Relaxed surfaces of CaMg7O8 (Fm-3m)

Miller indices refer to the conventional cell with roughly a = 8.6 Å. A slab's termination, or an adsorbate's site, needn't be the most stable one. Unless it was free, the lattice is the bulk crystal's, which may come from another functional.

A (100) slab (3 Ca, 21 Mg and 24 O atoms), relaxed in r2SCAN with the first 16 atoms held:
48
Lattice="6.0727 0 0 0 6.0727 0 0 0 25.8353" pbc="T T F"
Mg 0 0 11.804
Mg 3.036 0 11.804
O 1.461 1.461 11.804
O 4.611 1.461 11.804
Mg 0 3.036 11.804
Ca 3.036 3.036 11.804
O 1.461 4.611 11.804
O 4.611 4.611 11.804
O 0 0 13.871
O 3.036 0 13.951
Mg 1.518 1.518 13.951
Mg 4.555 1.518 13.951
O 0 3.036 13.951
O 3.036 3.036 14.031
Mg 1.518 4.555 13.951
Mg 4.555 4.555 13.951
Ca 0 0 7.237
O 1.577 1.577 7.534
O 4.495 1.577 7.534
O 1.577 4.495 7.534
O 4.495 4.495 7.534
Mg 3.036 0 7.644
Mg 0 3.036 7.644
Mg 3.036 3.036 7.589
O 3.036 3.036 9.6
O 0 0 9.651
O 3.036 0 9.69
Mg 1.501 1.501 9.657
Mg 4.572 1.501 9.657
O 0 3.036 9.69
Mg 1.501 4.572 9.657
Mg 4.572 4.572 9.657
Ca 0 0 16.121
Mg 3.036 0 16.09
O 1.579 1.579 16.089
O 4.494 1.579 16.089
Mg 0 3.036 16.09
Mg 3.036 3.036 16.096
O 1.579 4.494 16.089
O 4.494 4.494 16.089
O 3.036 0 18.191
Mg 1.536 1.536 18.204
Mg 4.537 1.536 18.204
O 0 3.036 18.191
Mg 1.536 4.537 18.204
Mg 4.537 4.537 18.204
O 3.036 3.036 18.28
O 0 0 18.389

A (110) slab (4 Ca, 28 Mg and 32 O atoms), relaxed in r2SCAN:
64
Lattice="6.0727 0 0 0 8.5881 0 0 0 27.1654" pbc="T T F"
O 1.477 4.299 7.442
O 4.596 4.299 7.442
Mg 1.574 2.509 7.706
Mg 4.498 2.509 7.706
Mg 3.036 5.223 7.863
O 3.036 1.331 8.04
O 0 2.064 8.781
Mg 0 4.531 8.77
Ca 0 8.393 8.858
O 3.036 6.616 9.155
O 0 6.385 9.282
Mg 3.036 8.489 9.323
O 1.511 0.114 10.544
O 4.561 0.114 10.544
O 1.373 4.153 10.529
O 4.7 4.153 10.529
Mg 1.525 6.272 10.487
Mg 4.548 6.272 10.487
Mg 1.407 2.157 10.698
Mg 4.666 2.157 10.698
O 3.036 2.022 12.004
Ca 3.036 4.253 11.972
O 3.036 6.503 12.028
O 0 2.088 12.139
Mg 0 4.281 12.062
O 0 6.41 12.126
Mg 0 8.517 12.066
Mg 3.036 8.562 12.098
Mg 1.524 6.407 13.54
Mg 4.549 6.407 13.54
O 1.564 8.551 13.519
O 4.508 8.551 13.519
Mg 1.513 2.113 13.625
Mg 4.56 2.113 13.625
O 1.472 4.257 13.647
O 4.601 4.257 13.647
O 3.036 2.116 15.039
O 3.036 6.382 15.027
O 0 2.209 15.137
Mg 3.036 4.223 15.1
Mg 0 4.268 15.068
Mg 3.036 8.575 15.103
O 0 6.316 15.161
Ca 0 8.547 15.193
Mg 1.63 6.451 16.467
Mg 4.443 6.451 16.467
O 1.525 4.409 16.622
O 4.548 4.409 16.622
O 1.663 8.447 16.636
O 4.41 8.447 16.636
Mg 1.511 1.978 16.678
Mg 4.561 1.978 16.678
Mg 0 4.195 17.842
O 3.036 2.091 17.883
O 0 2.322 18.01
Ca 3.036 4.099 18.308
Mg 3.036 0.237 18.396
O 3.036 6.358 18.384
O 0 5.625 19.126
Mg 0 0.929 19.302
Mg 1.462 6.803 19.46
Mg 4.611 6.803 19.46
O 1.559 0.005 19.723
O 4.513 0.005 19.723

A (210) slab (6 Ca, 42 Mg and 48 O atoms), relaxed in r2SCAN with the first 32 atoms held:
96
Lattice="8.5881 0 0 -4.2941 9.6018 0 0 0 25.6896" pbc="T T F"
Mg 2.147 3.841 11.387
O 4.294 3.769 11.351
Mg 6.441 3.841 11.387
O 0 3.912 11.422
O -2.147 8.642 11.387
Mg 0 8.642 11.387
O 2.147 8.642 11.387
Mg 4.294 8.642 11.387
Mg 2.147 0.96 12.347
O 4.294 0.996 12.275
Mg 6.441 0.96 12.347
O -2.067 5.761 12.347
Mg 0 5.761 12.347
O 2.067 5.761 12.347
Ca 4.294 5.761 12.347
O 0 0.924 12.418
Mg 0 2.881 13.307
O 2.147 2.881 13.307
Mg 4.294 2.881 13.307
O 6.441 2.881 13.307
O 0 7.61 13.271
Mg -2.147 7.681 13.307
Mg 2.147 7.681 13.307
O 4.294 7.753 13.343
O 0 4.837 14.195
Mg 0 0 14.267
O 2.067 0 14.267
Ca 4.294 0 14.267
O 6.521 0 14.267
Mg -2.147 4.801 14.267
Mg 2.147 4.801 14.267
O 4.294 4.765 14.339
O 0 5.743 7.513
O 2.181 1.112 7.634
O 6.407 1.112 7.634
O 4.294 5.854 7.609
Mg 0 1.159 7.662
Mg 4.294 1.237 7.74
Mg -2.214 5.877 7.713
Mg 2.214 5.877 7.713
Ca 0 7.754 8.269
O 0 2.927 8.473
Mg 2.17 2.842 8.635
Mg 6.418 2.842 8.635
O 4.294 2.933 8.608
O -2.236 7.648 8.579
O 2.236 7.648 8.579
Mg 4.294 7.61 8.601
Mg 0 4.803 9.33
O 4.294 9.529 9.311
O 4.294 0.088 9.443
O 2.146 4.769 9.417
Mg 4.294 4.778 9.385
O 6.442 4.769 9.417
Mg -2.143 9.567 9.365
Mg 2.143 9.567 9.365
O 0 6.732 10.43
O 4.294 6.762 10.394
Ca 0 1.915 10.454
O 2.23 1.925 10.478
Mg 4.294 1.93 10.473
O 6.358 1.925 10.478
Mg -2.101 6.747 10.453
Mg 2.101 6.747 10.453
O 0 1.881 15.14
Mg 2.146 1.907 15.161
Mg 6.442 1.907 15.161
O 4.294 2.037 15.215
O -2.151 6.74 15.171
Mg 0 6.696 15.158
O 2.151 6.74 15.171
Mg 4.294 6.757 15.235
Ca 0 3.832 16.345
O 2.24 3.878 16.324
Mg 4.294 3.881 16.307
O 6.348 3.878 16.324
Mg -2.153 8.656 16.316
O 0 8.68 16.335
Mg 2.153 8.656 16.316
O 4.294 8.669 16.282
Mg 0 0.974 16.977
O 2.153 0.963 16.983
Mg 4.294 1.013 17.003
O 6.435 0.963 16.983
Mg -2.157 5.856 17.009
O 0 5.868 17.013
Mg 2.157 5.856 17.009
O 4.294 5.796 17.067
Mg 2.201 2.619 17.986
Mg 6.387 2.619 17.986
Mg 0 7.525 17.971
O 4.294 2.659 18.1
O -2.027 7.535 18.079
O 2.027 7.535 18.079
O 0 2.532 18.195
Ca 4.294 7.561 18.353

A (311) slab (4 Ca, 28 Mg and 32 O atoms), relaxed in r2SCAN with the first 28 atoms held:
64
Lattice="6.0727 0 0 -3.0364 10.0705 0 0 0 25.4744" pbc="T T F"
Mg 0 0.915 10.771
Ca 3.036 0.915 10.771
Mg -1.518 5.951 10.771
Mg 1.518 5.951 10.771
O 3.036 7.358 11.346
O 1.461 2.34 11.442
O 4.611 2.34 11.442
O 0 7.324 11.418
Mg 0 3.662 12.066
Mg 3.036 3.662 12.066
Mg -1.518 8.697 12.066
Mg 1.518 8.697 12.066
O 0 0 12.713
O -1.461 4.984 12.689
O 1.461 4.984 12.689
O 0 10.036 12.786
Mg 1.518 1.373 13.36
Mg 4.555 1.373 13.36
Mg 0 6.408 13.36
Ca 3.036 6.408 13.36
O 0 2.781 13.935
O 3.036 2.746 14.008
O -1.461 7.833 14.032
O 1.461 7.833 14.032
Mg 1.518 4.12 14.655
Mg 4.555 4.12 14.655
Mg 0 9.155 14.655
Mg 3.036 9.155 14.655
O 1.788 4.452 7.567
O 0.013 9.514 7.686
Ca 0.112 5.723 7.798
Mg 4.438 0.638 8.278
Mg 1.692 0.671 8.267
Mg 2.925 5.699 8.411
O 0.018 1.723 8.756
O 3.11 2.027 8.823
O -1.615 6.862 8.828
O 1.534 6.983 8.945
Mg 1.557 3.337 9.203
Mg -0.019 8.29 9.274
Mg 4.582 3.19 9.6
Mg 3.03 8.206 9.571
O -0.036 4.553 10.005
O -1.609 9.569 10.057
O 1.635 9.606 10.083
O 3.075 4.619 10.169
O 4.512 0.393 15.338
O 0.015 5.521 15.296
O 1.641 0.432 15.373
O 2.969 5.429 15.374
Mg 3.108 1.854 15.8
Mg 1.487 6.903 15.815
Mg -1.528 6.768 16.127
Ca 0.062 1.738 16.379
O 3.016 8.077 16.391
O 4.448 3.177 16.485
O 1.51 3.473 16.742
O 0.036 8.271 16.659
Mg -0.182 4.492 17.117
Mg 3.16 4.479 17.169
Mg -1.645 9.254 17.192
Mg 1.674 9.309 17.163
O -1.522 5.663 17.762
O 0.027 0.261 17.974
